Relaxed crystal structures

Ba2Ti6O11N2 (Cm), relaxed in r2SCAN:
{"group": "Cm", "cell": {"a": 15.219, "b": 3.918, "c": 9.151, "beta": 98.53}, "sites": [["Ba", "2a", 0, 0, 0], ["Ba", "2a", 0.1006, 0, 0.5428], ["Ti", "2a", 0.3034, 0, 0.9875], ["Ti", "2a", 0.3852, 0, 0.3249], ["Ti", "2a", 0.4327, 0, 0.6763], ["Ti", "2a", 0.6764, 0, 0.8675], ["Ti", "2a", 0.7252, 0, 0.194], ["Ti", "2a", 0.7892, 0, 0.5321], ["O", "2a", 0.2544, 0, 0.1977], ["O", "2a", 0.3127, 0, 0.5252], ["O", "2a", 0.3873, 0, 0.8525], ["O", "2a", 0.4269, 0, 0.1545], ["O", "2a", 0.4798, 0, 0.4707], ["O", "2a", 0.549, 0, 0.7625], ["O", "2a", 0.6231, 0, 0.0649], ["O", "2a", 0.6871, 0, 0.3837], ["O", "2a", 0.7192, 0, 0.6718], ["O", "2a", 0.8534, 0, 0.3376], ["O", "2a", 0.9146, 0, 0.6505], ["N", "2a", 0.1898, 0, 0.8696], ["N", "2a", 0.79, 0, 0.0113]]}

Ba2HfTiO6 (P4mm), relaxed in r2SCAN:
{"group": "P4mm", "cell": {"a": 5.749, "c": 4.173}, "sites": [["Ba", "2c", 0.5, 0, 0], ["Hf", "1a", 0, 0, 0.4912], ["Ti", "1b", 0.5, 0.5, 0.5291], ["O", "1a", 0, 0, 0.9877], ["O", "1b", 0.5, 0.5, 0.9608], ["O", "4d", 0.257, 0.257, 0.4826]]}

BaTiO3 (Amm2), relaxed in r2SCAN:
{"group": "Amm2", "cell": {"a": 3.962, "b": 5.718, "c": 5.752}, "sites": [["Ba", "2a", 0, 0, 0], ["Ti", "2b", 0.5, 0, 0.5158], ["O", "2a", 0, 0, 0.4815], ["O", "4e", 0.5, 0.2572, 0.2283]]}
